Relaxed surfaces of CsHS (P21/m)

Miller indices refer to the conventional cell with roughly a = 4.7 Å, b = 5.4 Å, c = 7.1 Å, beta = 103.0°. A slab's termination, or an adsorbate's site, needn't be the most stable one. Unless it was free, the lattice is the bulk crystal's, which may come from another functional.

A (001) slab (4 Cs, 4 H and 4 S atoms), relaxed in r2SCAN+rVV10:
12
Lattice="4.7802 0 0 0 5.3592 0 0 0 29.0051" pbc="T T F"
H 2.612 4.019 7.994
S 2.988 4.019 9.285
Cs 0.575 1.34 9.392
Cs 2.386 4.019 12.675
S 4.74 1.34 12.877
H 0.884 1.34 13.856
H 0.353 4.019 15.149
S 1.277 4.019 16.128
Cs 3.631 1.34 16.33
Cs 0.662 4.019 19.613
S 3.029 1.34 19.72
H 3.405 1.34 21.011

A (001) slab (4 Cs, 4 H and 4 S atoms), relaxed in r2SCAN+rVV10:
12
Lattice="4.7802 0 0 0 5.3592 0 0 0 26.9547" pbc="T T F"
Cs 2.379 4.019 8.206
S 4.766 1.34 8.377
H 0.846 1.34 9.413
H 0.34 4.019 10.65
S 1.26 4.019 11.633
Cs 3.607 1.34 11.813
Cs 0.639 4.019 15.142
S 2.986 1.34 15.322
H 3.906 1.34 16.305
H 3.4 4.019 17.542
S 4.26 4.019 18.577
Cs 1.867 1.34 18.749

A (110) slab (10 Cs, 10 H and 10 S atoms), relaxed in r2SCAN+rVV10:
30
Lattice="7.1814 0 0 1.1793 7.0734 0 0 0 32.3063" pbc="T T F"
H 1.287 0.204 7.934
S 0.908 0.642 9.147
Cs 4.528 0.751 9.081
Cs 1.388 4.176 9.237
S 4.998 4.28 9.259
H 4.347 5.129 10.075
H 6.776 6.192 11.727
S 6.158 7.066 12.543
Cs 1.411 0.189 12.562
Cs 5.387 3.512 12.731
S 1.822 3.72 12.734
H 1.188 4.565 13.568
H 3.591 5.579 15.201
S 2.984 6.43 16.048
Cs 6.597 6.594 16.065
Cs 2.214 2.885 16.241
S 5.826 3.049 16.258
H 5.22 3.9 17.105
H 7.623 4.914 18.738
S 6.989 5.759 19.572
Cs 3.424 5.967 19.575
Cs 6.22 2.217 19.744
S 2.652 2.414 19.763
H 2.035 3.288 20.579
H 4.463 4.35 22.231
S 3.813 5.2 23.047
Cs 7.422 5.303 23.069
Cs 3.103 1.654 23.225
S 6.723 1.763 23.159
H 6.344 2.202 24.372

A (111) slab (10 Cs, 10 H and 10 S atoms), relaxed in r2SCAN+rVV10:
30
Lattice="7.1814 0 0 -2.8201 8.4965 0 0 0 32.0219" pbc="T T F"
H -1.467 6.162 8.573
S -1.445 7.246 9.366
Cs 2.151 7.278 9.433
Cs 1.433 1.619 11.042
S 5.013 1.844 11.128
H 3.096 4.22 11.387
S 2.223 4.956 12.103
Cs -1.306 5.164 12.219
H 4.745 2.138 12.414
Cs 2.635 8.002 13.915
H -0.402 2.457 13.979
S -0.944 8.223 14.006
S 6.159 2.899 15.087
H 1.351 0.155 15.169
Cs 2.602 3.103 15.181
Cs -0.611 5.964 16.841
H 3.46 0.415 16.853
S 3.013 6.168 16.935
S 2.934 0.843 18.016
H 2.392 6.61 18.043
Cs 6.537 1.065 18.107
H 4.427 6.929 19.608
Cs 3.297 3.902 19.803
S -0.232 4.11 19.919
H -1.105 4.846 20.635
S 4.16 7.223 20.894
Cs 0.558 7.448 20.98
Cs -0.16 1.789 22.588
S 3.436 1.82 22.656
H 3.458 2.905 23.448
